Relaxed structures: F-43m InP(110) on P2/c MgWO4(110)

3 cells of InP(110) on 2 of MgWO4(110), with [1-1-2] along [1-10]; the film is strained by +1.6% and −3.7% in the plane and +0.8% along its normal. The learned potential PET-MAD placed the film on the substrate, for up to three pairs of terminations. DFT then relaxed up to 6 Å on each side of the interface, with the rest of the substrate held and the rest of the film rigid, and the same atoms of each slab alone.

The interface (33 In, 24 Mg, 96 O, 33 P and 24 W atoms), relaxed in r2SCAN+rVV10:
210
Lattice="-0.0356 7.3233 0 -9.8153 0 0 0 0 60.48" pbc="T T F"
O -6.195 5.766 7.766
O -1.287 5.766 7.766
O -5.675 1.623 7.854
O -0.767 1.623 7.854
Mg -5.922 3.64 8.425
Mg -1.015 3.64 8.425
W -6.194 0.046 8.574
W -1.287 0.046 8.574
O -7.866 0.399 8.964
O -2.958 0.399 8.964
O -9.114 4.314 9.065
O -4.206 4.314 9.065
O -5.393 7.082 10.137
O -0.485 7.082 10.137
O -6.899 3.335 10.169
O -1.992 3.335 10.169
W -8.479 4.274 10.71
W -3.571 4.274 10.71
Mg -8.534 0.541 10.834
Mg -3.627 0.541 10.834
O -9.391 2.377 11.002
O -4.483 2.377 11.002
O -7.771 5.898 10.97
O -2.863 5.898 10.97
O -6.806 1.111 11.838
O -1.898 1.111 11.838
O -5.141 4.605 11.752
O -0.233 4.605 11.752
Mg -6.077 6.408 12
Mg -1.169 6.408 12
W -6.03 2.708 12.057
W -1.123 2.708 12.057
O -7.58 3.671 12.548
O -2.672 3.671 12.548
O -9.251 0.013 12.721
O -4.343 0.013 12.721
O -5.31 2.607 13.694
O -0.402 2.607 13.694
O -6.983 6.281 13.831
O -2.075 6.281 13.831
W -8.535 7.255 14.341
W -3.627 7.255 14.341
Mg -8.517 3.538 14.387
Mg -3.61 3.538 14.387
O -7.763 1.552 14.563
O -2.856 1.552 14.563
O -9.437 5.346 14.601
O -4.529 5.346 14.601
O -5.144 0.247 15.395
O -0.236 0.247 15.395
O -6.817 4.041 15.432
O -1.909 4.041 15.432
Mg -6.063 2.055 15.609
Mg -1.156 2.055 15.609
W -6.081 5.661 15.655
W -1.173 5.661 15.655
O -7.633 6.636 16.165
O -2.726 6.636 16.165
O -9.271 2.985 16.302
O -4.363 2.985 16.302
O -5.345 5.57 17.288
O -0.437 5.57 17.288
O -6.983 1.92 17.425
O -2.075 1.92 17.425
W -8.535 2.894 17.935
W -3.627 2.894 17.935
Mg -8.553 6.501 17.981
Mg -3.645 6.501 17.981
O -9.437 0.985 18.195
O -4.529 0.985 18.195
O -7.799 4.515 18.158
O -2.891 4.515 18.158
O -5.18 3.209 18.989
O -0.272 3.209 18.989
O -6.853 7.003 19.027
O -1.945 7.003 19.027
W -6.081 1.3 19.249
W -1.173 1.3 19.249
Mg -6.099 5.017 19.203
Mg -1.191 5.017 19.203
O -7.633 2.275 19.76
O -2.726 2.275 19.76
O -9.306 5.948 19.896
O -4.399 5.948 19.896
O -5.345 1.209 20.882
O -0.437 1.209 20.882
O -7.018 4.882 21.019
O -2.111 4.882 21.019
W -8.571 5.857 21.53
W -3.663 5.857 21.53
Mg -8.553 2.14 21.575
Mg -3.645 2.14 21.575
O -7.799 0.154 21.752
O -2.891 0.154 21.752
O -9.472 3.948 21.789
O -4.564 3.948 21.789
O -6.853 2.642 22.621
O -1.945 2.642 22.621
O -5.215 6.172 22.584
O -0.308 6.172 22.584
Mg -6.099 0.657 22.798
Mg -1.191 0.657 22.798
W -6.117 4.263 22.843
W -1.209 4.263 22.843
O -7.669 5.237 23.354
O -2.761 5.237 23.354
O -9.306 1.587 23.491
O -4.399 1.587 23.491
O -5.36 4.176 24.46
O -0.478 4.18 24.48
O -7.029 0.521 24.623
O -2.132 0.506 24.63
W -8.585 1.481 25.128
W -3.664 1.502 25.122
Mg -8.596 5.092 25.208
Mg -3.656 5.116 25.163
O -2.904 3.103 25.345
O -7.837 3.093 25.353
O -9.535 6.89 25.407
O -4.607 6.911 25.395
O -5.202 1.818 26.195
O -0.313 1.802 26.174
O -6.905 5.598 26.224
Mg -6.08 3.64 26.317
O -1.995 5.581 26.298
Mg -1.173 3.606 26.429
W -6.161 7.21 26.441
W -1.263 7.227 26.478
O -7.697 0.839 26.966
O -2.786 0.895 26.983
O -4.438 4.57 27.029
O -9.281 4.436 27.226
O -6.814 3.55 28.149
O -5.512 7.187 28.089
O -0.549 7.175 28.074
O -2.045 3.5 28.24
W -3.433 4.566 28.517
Mg -8.597 0.429 28.716
Mg -3.768 0.586 28.733
W -8.388 3.989 28.73
O -2.969 6.197 28.998
O -9.102 2.387 29.138
O -8.248 5.771 29.449
O -4.383 3.856 29.821
P -4.15 0.979 31.312
P -1.036 5.732 31.35
P -7.455 3.419 31.42
In -8.391 5.698 31.743
In -5.001 3.295 31.787
In -1.755 0.695 31.948
In -8.177 2.28 33.541
In -4.92 7.112 33.48
In -1.618 4.734 33.589
P -7.426 7.184 33.553
P -0.868 2.285 33.657
P -4.129 4.711 33.661
P -4.147 1.012 35.637
In -1.627 1.017 35.734
P -7.422 3.479 35.675
In -4.907 3.453 35.723
In -8.146 5.931 35.676
P -0.852 5.924 35.707
In -8.155 2.26 37.788
P -0.853 2.268 37.788
P -4.136 4.709 37.788
In -1.624 4.701 37.788
P -7.42 7.15 37.788
In -4.907 7.142 37.788
P -4.118 1.047 39.886
In -1.606 1.039 39.886
P -7.402 3.488 39.886
In -4.889 3.48 39.886
In -8.173 5.921 39.886
P -0.87 5.929 39.886
In -8.155 2.26 41.983
P -0.853 2.268 41.984
P -4.136 4.709 41.984
In -1.624 4.701 41.983
P -7.42 7.15 41.984
In -4.907 7.142 41.983
P -4.118 1.047 44.081
In -1.606 1.039 44.081
P -7.402 3.488 44.081
In -4.889 3.48 44.081
In -8.173 5.921 44.081
P -0.87 5.929 44.081
In -8.155 2.26 46.179
P -0.853 2.268 46.179
P -4.136 4.709 46.179
In -1.624 4.701 46.179
P -7.42 7.15 46.179
In -4.907 7.142 46.179
In -1.611 1.016 48.24
In -4.895 3.457 48.24
In -8.179 5.898 48.24
P -4.133 1.018 48.3
P -7.416 3.46 48.3
P -0.884 5.901 48.3
P -0.859 2.26 50.346
P -4.142 4.701 50.346
P -7.426 7.142 50.346
In -8.165 2.253 50.452
In -1.633 4.694 50.452
In -4.917 7.135 50.452
In -1.827 0.676 52.026
In -5.11 3.118 52.026
In -8.394 5.559 52.026
P -4.214 0.884 52.698
P -7.498 3.325 52.698
P -0.966 5.767 52.698

The strained slab of F-43m InP(110) alone (33 In and 33 P atoms), relaxed in r2SCAN+rVV10:
66
Lattice="-0.0356 7.3233 0 -9.8153 0 0 0 0 34.56" pbc="T T F"
P -4.22 0.869 6.558
P -7.504 3.31 6.558
P -0.972 5.752 6.558
In -1.828 0.668 7.23
In -5.112 3.109 7.23
In -8.396 5.55 7.23
In -8.158 2.251 8.799
In -1.626 4.692 8.799
In -4.91 7.133 8.799
P -0.858 2.254 8.92
P -4.141 4.695 8.919
P -7.425 7.136 8.919
P -4.131 1.003 10.962
In -1.609 1.002 11.018
P -7.415 3.444 10.961
In -4.892 3.444 11.018
In -8.176 5.885 11.018
P -0.883 5.885 10.962
In -8.154 2.245 13.085
P -0.851 2.253 13.085
P -4.135 4.694 13.085
In -1.622 4.686 13.085
P -7.418 7.135 13.085
In -4.906 7.127 13.085
P -4.117 1.032 15.183
In -1.604 1.024 15.182
P -7.401 3.473 15.183
In -4.888 3.465 15.182
In -8.172 5.907 15.182
P -0.869 5.915 15.183
In -8.154 2.245 17.28
P -0.851 2.253 17.28
P -4.135 4.694 17.28
In -1.622 4.686 17.28
P -7.418 7.135 17.28
In -4.906 7.127 17.28
P -4.117 1.032 19.378
In -1.604 1.024 19.378
P -7.401 3.473 19.378
In -4.888 3.465 19.378
In -8.172 5.907 19.378
P -0.869 5.915 19.378
In -8.154 2.245 21.476
P -0.851 2.253 21.476
P -4.135 4.694 21.476
In -1.622 4.686 21.476
P -7.418 7.135 21.476
In -4.906 7.127 21.476
In -1.61 1.002 23.537
In -4.894 3.443 23.537
In -8.177 5.884 23.537
P -4.131 1.004 23.596
P -7.415 3.445 23.596
P -0.883 5.886 23.596
P -0.857 2.245 25.643
P -4.141 4.687 25.643
P -7.425 7.128 25.643
In -8.163 2.238 25.749
In -1.632 4.679 25.749
In -4.915 7.12 25.749
In -1.825 0.662 27.323
In -5.109 3.103 27.323
In -8.393 5.544 27.323
P -4.213 0.87 27.994
P -7.497 3.311 27.994
P -0.965 5.752 27.994

The interface (33 In, 24 Mg, 96 O, 33 P and 24 W atoms), relaxed in r2SCAN+rVV10:
210
Lattice="-0.0356 7.3233 0 -9.8153 0 0 0 0 60.48" pbc="T T F"
O -9.12 4.562 7.712
O -4.212 4.562 7.712
O -6.928 3.343 8.951
O -2.021 3.343 8.951
W -8.438 4.323 9.245
W -3.53 4.323 9.245
O -7.752 6.041 9.602
O -2.844 6.041 9.602
O -9.291 2.422 9.654
O -4.383 2.422 9.654
Mg -8.338 0.68 9.812
Mg -3.431 0.68 9.812
O -5.103 4.629 10.43
O -0.196 4.629 10.43
O -6.551 1.077 10.465
O -1.643 1.077 10.465
W -5.972 2.811 10.747
W -1.065 2.811 10.747
Mg -6.131 6.301 10.839
Mg -1.224 6.301 10.839
O -7.484 3.688 11.353
O -2.576 3.688 11.353
O -9.265 7.303 11.465
O -4.357 7.303 11.465
O -5.254 2.617 12.395
O -0.347 2.617 12.395
O -6.997 6.275 12.613
O -2.089 6.275 12.613
Mg -8.494 3.545 13.094
Mg -3.587 3.545 13.094
W -8.544 7.258 13.116
W -3.636 7.258 13.116
O -7.75 1.538 13.302
O -2.843 1.538 13.302
O -9.45 5.347 13.358
O -4.543 5.347 13.358
O -5.144 0.247 14.153
O -0.236 0.247 14.153
O -6.817 4.041 14.191
O -1.909 4.041 14.191
Mg -6.063 2.055 14.367
Mg -1.156 2.055 14.367
W -6.081 5.661 14.413
W -1.173 5.661 14.413
O -7.633 6.636 14.924
O -2.726 6.636 14.924
O -9.271 2.985 15.06
O -4.363 2.985 15.06
O -5.345 5.57 16.046
O -0.437 5.57 16.046
O -6.983 1.92 16.183
O -2.075 1.92 16.183
W -8.535 2.894 16.694
W -3.627 2.894 16.694
Mg -8.553 6.501 16.739
Mg -3.645 6.501 16.739
O -7.799 4.515 16.916
O -2.891 4.515 16.916
O -9.437 0.985 16.953
O -4.529 0.985 16.953
O -5.18 3.209 17.748
O -0.272 3.209 17.748
O -6.853 7.003 17.785
O -1.945 7.003 17.785
W -6.081 1.3 18.007
W -1.173 1.3 18.007
Mg -6.099 5.017 17.962
Mg -1.191 5.017 17.962
O -7.633 2.275 18.518
O -2.726 2.275 18.518
O -9.306 5.948 18.655
O -4.399 5.948 18.655
O -5.345 1.209 19.64
O -0.437 1.209 19.64
O -7.018 4.882 19.777
O -2.111 4.882 19.777
Mg -8.553 2.14 20.334
Mg -3.645 2.14 20.334
W -8.571 5.857 20.288
W -3.663 5.857 20.288
O -7.799 0.154 20.51
O -2.891 0.154 20.51
O -9.472 3.948 20.548
O -4.564 3.948 20.548
O -5.215 6.172 21.342
O -0.308 6.172 21.342
O -6.853 2.642 21.379
O -1.945 2.642 21.379
Mg -6.099 0.657 21.556
Mg -1.191 0.657 21.556
W -6.117 4.263 21.602
W -1.209 4.263 21.602
O -7.669 5.237 22.112
O -2.761 5.237 22.112
O -9.306 1.587 22.249
O -4.399 1.587 22.249
O -5.381 4.172 23.235
O -0.473 4.172 23.235
O -7.018 0.521 23.372
O -2.111 0.521 23.372
W -8.571 1.496 23.882
W -3.663 1.496 23.882
Mg -8.588 5.102 23.928
Mg -3.681 5.102 23.928
O -7.835 3.117 24.104
O -2.927 3.117 24.104
O -9.508 6.91 24.142
O -4.6 6.91 24.142
O -5.201 1.8 24.954
O -0.293 1.818 24.952
O -6.907 5.603 25.003
O -1.971 5.625 24.995
Mg -6.154 3.601 25.211
Mg -1.231 3.629 25.164
W -6.147 7.208 25.204
W -1.226 7.233 25.2
O -7.664 0.877 25.687
O -2.738 0.896 25.676
O -4.451 4.552 25.817
O -9.359 4.563 25.936
O -2.207 3.496 26.936
O -5.48 7.153 26.862
O -0.504 7.184 26.857
O -7.167 3.441 26.999
Mg -3.74 0.84 27.358
Mg -8.511 0.827 27.466
W -3.81 4.505 27.509
W -8.662 4.436 27.589
O -4.674 2.569 27.707
O -3.14 6.173 27.681
O -9.552 2.513 27.905
O -8.004 6.107 27.909
O -2.139 1.231 28.544
O -5.378 4.788 28.48
O -0.432 4.751 28.578
Mg -1.403 6.564 28.613
O -6.874 1.183 28.657
W -1.458 2.891 28.718
W -6.182 2.856 28.873
Mg -6.324 6.504 28.997
O -2.91 3.969 29.199
O -7.678 3.857 29.405
O -5.345 2.662 30.39
O -1.094 2.83 30.518
P -4.692 6.287 31.289
In -2.029 6.389 31.295
P -7.964 1.022 31.537
P -1.098 3.833 31.853
In -5.5 1.172 32.079
In -8.43 3.397 32.051
In -5.19 5.12 33.531
In -8.665 0.033 33.735
P -1.396 7.249 33.684
In -1.983 2.378 33.798
P -4.492 2.654 33.813
P -7.699 4.996 33.816
P -7.804 1.266 35.815
In -5.277 1.322 35.85
P -1.232 3.725 35.836
P -4.561 6.202 35.793
In -8.524 3.708 35.866
In -2.054 6.151 35.862
In -8.537 0.083 37.934
P -1.234 0.091 37.934
P -4.518 2.532 37.934
In -2.005 2.524 37.934
P -7.801 4.973 37.934
In -5.289 4.965 37.934
P -7.784 1.312 40.031
In -5.271 1.303 40.031
In -8.555 3.745 40.031
P -1.252 3.753 40.031
P -4.536 6.194 40.031
In -2.023 6.186 40.031
In -8.537 0.083 42.129
P -1.234 0.091 42.129
P -4.518 2.532 42.129
In -2.005 2.524 42.129
P -7.801 4.973 42.129
In -5.289 4.965 42.129
P -7.784 1.312 44.227
In -5.271 1.303 44.227
In -8.555 3.745 44.227
P -1.252 3.753 44.227
P -4.536 6.194 44.227
In -2.023 6.186 44.227
In -8.537 0.083 46.324
P -1.234 0.091 46.325
P -4.518 2.532 46.325
In -2.005 2.524 46.324
P -7.801 4.973 46.325
In -5.289 4.965 46.324
P -7.798 1.283 48.445
In -5.277 1.281 48.386
In -8.56 3.722 48.386
P -1.266 3.724 48.445
P -4.55 6.165 48.445
In -2.029 6.163 48.386
P -1.24 0.084 50.491
P -4.524 2.525 50.491
P -7.808 4.966 50.491
In -8.546 0.076 50.598
In -2.015 2.517 50.598
In -5.298 4.958 50.598
In -5.492 0.941 52.171
In -8.776 3.382 52.171
In -2.244 5.823 52.171
P -7.88 1.149 52.843
P -1.348 3.59 52.843
P -4.632 6.031 52.843
